Relaxed structures: Im-3m Li(100) on Pnma Cr3C(011)

10 cells of Li(100) on 3 of Cr3C(011), with [02-1] along [01-1]; the film is strained by +2.2% and +0.2% in the plane and −1.6% along its normal. The learned potential PET-MAD placed the film on the substrate, for up to three pairs of terminations. DFT then relaxed up to 6 Å on each side of the interface, with the rest of the substrate held and the rest of the film rigid, and the same atoms of each slab alone.

The slab of Pnma Cr3C(011) alone (48 C and 144 Cr atoms), relaxed in r2SCAN+rVV10:
192
Lattice="0 7.9366 0 -15.561 0 0 0 0 26.88" pbc="T T F"
Cr -11.213 2.363 6.564
Cr -6.026 2.363 6.564
Cr -0.839 2.363 6.564
Cr -12.139 6.332 6.564
Cr -6.952 6.332 6.564
Cr -1.765 6.332 6.564
C -11.126 0.09 6.8
C -5.939 0.09 6.8
C -0.752 0.09 6.8
C -12.219 4.061 6.806
C -7.032 4.061 6.806
C -1.845 4.061 6.806
Cr -13.878 3.016 7.159
Cr -8.691 3.016 7.159
Cr -3.504 3.016 7.159
Cr -14.662 6.975 7.152
Cr -9.475 6.975 7.152
Cr -4.288 6.975 7.152
Cr -12.813 0.778 7.532
Cr -7.626 0.778 7.532
Cr -2.439 0.778 7.532
Cr -10.529 4.748 7.536
Cr -5.342 4.748 7.536
Cr -0.155 4.748 7.536
Cr -15.425 1.275 8.14
Cr -10.238 1.275 8.14
Cr -5.051 1.275 8.14
Cr -13.105 5.248 8.145
Cr -7.918 5.248 8.145
Cr -2.731 5.248 8.145
Cr -12.022 3.076 8.672
Cr -6.835 3.076 8.672
Cr -1.648 3.076 8.672
Cr -11.317 7.048 8.672
Cr -6.13 7.048 8.672
Cr -0.943 7.048 8.672
C -13.643 1.834 9.028
C -8.456 1.834 9.028
C -3.269 1.834 9.028
C -14.885 5.804 9.032
C -9.698 5.804 9.032
C -4.511 5.804 9.032
Cr -14.643 3.584 9.363
Cr -9.456 3.584 9.363
Cr -4.269 3.584 9.363
Cr -13.886 7.557 9.363
Cr -8.699 7.557 9.363
Cr -3.512 7.557 9.363
Cr -12.043 1.052 10.102
Cr -6.856 1.052 10.102
Cr -1.669 1.052 10.102
Cr -11.299 5.019 10.099
Cr -6.112 5.019 10.099
Cr -0.925 5.019 10.099
C -11.038 2.811 10.435
C -5.851 2.811 10.435
C -0.664 2.811 10.435
C -12.301 6.778 10.434
C -7.114 6.778 10.434
C -1.927 6.778 10.434
Cr -14.631 1.551 10.784
Cr -9.444 1.551 10.784
Cr -4.257 1.551 10.784
Cr -13.897 5.519 10.788
Cr -8.71 5.519 10.788
Cr -3.523 5.519 10.788
Cr -12.819 3.394 11.252
Cr -7.633 3.394 11.252
Cr -2.446 3.394 11.252
Cr -10.522 7.363 11.252
Cr -5.335 7.363 11.252
Cr -0.148 7.363 11.252
Cr -15.432 3.868 11.947
Cr -10.245 3.868 11.947
Cr -5.058 3.868 11.947
Cr -13.097 7.837 11.947
Cr -7.91 7.837 11.947
Cr -2.723 7.837 11.947
Cr -11.278 1.745 12.387
Cr -6.091 1.745 12.387
Cr -0.904 1.745 12.387
Cr -12.064 5.713 12.387
Cr -6.877 5.713 12.387
Cr -1.69 5.713 12.387
C -14.907 0.467 12.779
C -9.72 0.467 12.779
C -4.533 0.467 12.779
C -13.621 4.436 12.779
C -8.434 4.436 12.779
C -3.247 4.436 12.779
Cr -13.871 2.2 13.054
Cr -8.684 2.2 13.054
Cr -3.497 2.2 13.054
Cr -14.657 6.168 13.054
Cr -9.47 6.168 13.054
Cr -4.283 6.168 13.054
Cr -12.064 3.604 13.825
Cr -6.877 3.604 13.825
Cr -1.69 3.604 13.825
Cr -11.278 7.572 13.825
Cr -6.091 7.572 13.825
Cr -0.904 7.572 13.825
C -12.314 1.368 14.1
C -7.127 1.368 14.1
C -1.94 1.368 14.1
C -11.028 5.336 14.1
C -5.841 5.336 14.1
C -0.654 5.336 14.1
Cr -13.871 0.09 14.492
Cr -8.684 0.09 14.492
Cr -3.497 0.09 14.492
Cr -14.657 4.058 14.492
Cr -9.47 4.058 14.492
Cr -4.283 4.058 14.492
Cr -10.503 1.935 14.932
Cr -5.316 1.935 14.932
Cr -0.129 1.935 14.932
Cr -12.838 5.903 14.932
Cr -7.651 5.903 14.932
Cr -2.464 5.903 14.932
Cr -13.096 2.418 15.64
Cr -7.909 2.418 15.64
Cr -2.722 2.418 15.64
Cr -15.433 6.387 15.64
Cr -10.246 6.387 15.64
Cr -5.059 6.387 15.64
Cr -12.057 0.299 16.094
Cr -6.87 0.299 16.094
Cr -1.683 0.299 16.094
Cr -11.284 4.268 16.094
Cr -6.097 4.268 16.094
Cr -0.91 4.268 16.094
C -14.902 2.991 16.456
C -9.715 2.991 16.456
C -4.528 2.991 16.456
C -13.627 6.96 16.456
C -8.44 6.96 16.456
C -3.253 6.96 16.456
Cr -14.659 0.772 16.762
Cr -9.472 0.772 16.762
Cr -4.285 0.772 16.762
Cr -13.869 4.741 16.762
Cr -8.682 4.741 16.762
Cr -3.495 4.741 16.762
Cr -11.292 2.183 17.526
Cr -6.105 2.183 17.526
Cr -0.918 2.183 17.526
Cr -12.049 6.151 17.526
Cr -6.862 6.151 17.526
Cr -1.676 6.151 17.526
C -12.29 3.932 17.84
C -7.103 3.932 17.84
C -1.916 3.932 17.84
C -11.052 7.901 17.841
C -5.865 7.901 17.841
C -0.678 7.901 17.841
Cr -13.916 2.687 18.207
Cr -8.729 2.687 18.207
Cr -3.542 2.687 18.207
Cr -14.612 6.655 18.208
Cr -9.425 6.655 18.208
Cr -4.238 6.655 18.208
Cr -12.865 0.509 18.696
Cr -7.678 0.509 18.696
Cr -2.491 0.509 18.696
Cr -10.477 4.477 18.696
Cr -5.29 4.477 18.696
Cr -0.103 4.477 18.696
Cr -15.426 1.01 19.349
Cr -10.239 1.01 19.349
Cr -5.052 1.01 19.349
Cr -13.102 4.978 19.348
Cr -7.915 4.978 19.348
Cr -2.728 4.978 19.348
Cr -12.074 2.772 19.724
Cr -6.887 2.772 19.724
Cr -1.7 2.772 19.724
Cr -11.267 6.74 19.724
Cr -6.08 6.74 19.724
Cr -0.893 6.74 19.724
C -13.714 1.692 20.087
C -8.527 1.692 20.087
C -3.34 1.692 20.087
C -14.814 5.66 20.087
C -9.627 5.66 20.087
C -4.441 5.66 20.087
Cr -14.714 3.375 20.327
Cr -9.527 3.375 20.327
Cr -4.34 3.375 20.327
Cr -13.815 7.344 20.327
Cr -8.628 7.344 20.327
Cr -3.441 7.344 20.327
